Relaxed structures: Fm-3m LuN(100) on P42/mnm MgSb2O6(001)

2 cells of LuN(100) on 1 of MgSb2O6(001), with [010] along [100]; the film is strained by −1.4% and −1.4% in the plane and +0.7% along its normal. The learned potential PET-MAD placed the film on the substrate, for up to three pairs of terminations. DFT then relaxed up to 6 Å on each side of the interface, with the rest of the substrate held and the rest of the film rigid, and the same atoms of each slab alone.

The interface (20 Lu, 4 Mg, 20 N, 24 O and 8 Sb atoms), relaxed in r2SCAN+rVV10:
76
Lattice="4.6503 0 0 0 4.6503 0 0 0 56" pbc="T T F"
O 1.28 1.277 7.569
O 3.373 3.37 7.565
Sb 0 0 8.005
Mg 2.325 2.324 9.179
O 3.736 0.913 9.481
O 0.914 3.735 9.48
O 1.405 1.403 10.978
O 3.245 3.246 10.977
Sb 0.001 4.649 11.017
O 3.729 0.924 12.482
Sb 2.326 2.325 12.476
O 0.923 3.727 12.483
Mg 0 0 14.045
O 1.437 1.437 14.045
O 3.213 3.213 14.045
O 3.729 0.921 15.63
Sb 2.325 2.325 15.595
O 0.921 3.729 15.63
Sb 0 0 17.121
O 1.404 1.404 17.086
O 3.246 3.246 17.086
O 3.762 0.888 18.672
Mg 2.325 2.325 18.672
O 0.888 3.762 18.672
O 1.399 1.399 20.234
O 3.248 3.248 20.25
Sb 4.647 4.648 20.233
O 3.743 0.938 21.724
Sb 2.312 2.312 21.706
O 0.937 3.744 21.724
O 3.268 3.269 23.219
O 1.461 1.462 23.276
Mg 0.036 0.037 23.451
Sb 2.446 2.448 24.748
O 3.453 0.833 24.988
O 0.831 3.454 24.988
N 2.88 2.883 26.853
Lu 2.919 0.538 27.093
Lu 0.536 2.921 27.092
N 0.646 0.649 27.328
Lu 0.581 0.584 29.498
N 2.921 0.573 29.521
N 0.57 2.923 29.521
Lu 2.896 2.899 29.579
N 0.581 0.585 31.89
Lu 2.906 0.585 31.89
Lu 0.581 2.91 31.89
N 2.906 2.91 31.89
Lu 0.581 0.585 34.264
N 2.906 0.585 34.264
N 0.581 2.91 34.264
Lu 2.906 2.91 34.264
N 0.581 0.585 36.638
Lu 2.906 0.585 36.638
Lu 0.581 2.91 36.638
N 2.906 2.91 36.638
Lu 0.581 0.585 39.012
N 2.906 0.585 39.012
N 0.581 2.91 39.012
Lu 2.906 2.91 39.012
N 0.581 0.585 41.386
Lu 2.906 0.585 41.386
Lu 0.581 2.91 41.386
N 2.906 2.91 41.386
Lu 0.581 0.585 43.759
N 2.906 0.585 43.759
N 0.581 2.91 43.759
Lu 2.906 2.91 43.759
N 0.582 0.586 46.127
Lu 2.907 0.583 46.11
Lu 0.582 2.908 46.11
N 2.907 2.912 46.127
Lu 0.582 0.584 48.426
N 2.909 0.586 48.42
N 0.583 2.911 48.42
Lu 2.907 2.909 48.426

The strained slab of Fm-3m LuN(100) alone (20 Lu and 20 N atoms), relaxed in r2SCAN+rVV10:
40
Lattice="4.6503 0 0 0 4.6503 0 0 0 34.56" pbc="T T F"
N 0.587 0.592 6.695
Lu 2.911 0.591 6.666
Lu 0.586 2.916 6.666
N 2.912 2.917 6.695
Lu 0.586 0.591 8.98
N 2.911 0.591 8.966
N 0.586 2.917 8.966
Lu 2.911 2.916 8.98
N 0.586 0.591 11.345
Lu 2.911 0.591 11.345
Lu 0.586 2.916 11.345
N 2.911 2.916 11.345
Lu 0.586 0.591 13.719
N 2.911 0.591 13.719
N 0.586 2.916 13.719
Lu 2.911 2.916 13.719
N 0.586 0.591 16.093
Lu 2.911 0.591 16.093
Lu 0.586 2.916 16.093
N 2.911 2.916 16.093
Lu 0.586 0.591 18.467
N 2.911 0.591 18.467
N 0.586 2.916 18.467
Lu 2.911 2.916 18.467
N 0.586 0.591 20.84
Lu 2.911 0.591 20.84
Lu 0.586 2.916 20.84
N 2.911 2.916 20.84
Lu 0.586 0.591 23.214
N 2.911 0.591 23.214
N 0.586 2.916 23.214
Lu 2.911 2.916 23.214
N 0.587 0.593 25.582
Lu 2.912 0.59 25.565
Lu 0.586 2.915 25.565
N 2.912 2.918 25.582
Lu 0.586 0.59 27.881
N 2.913 0.592 27.875
N 0.588 2.917 27.875
Lu 2.912 2.915 27.881
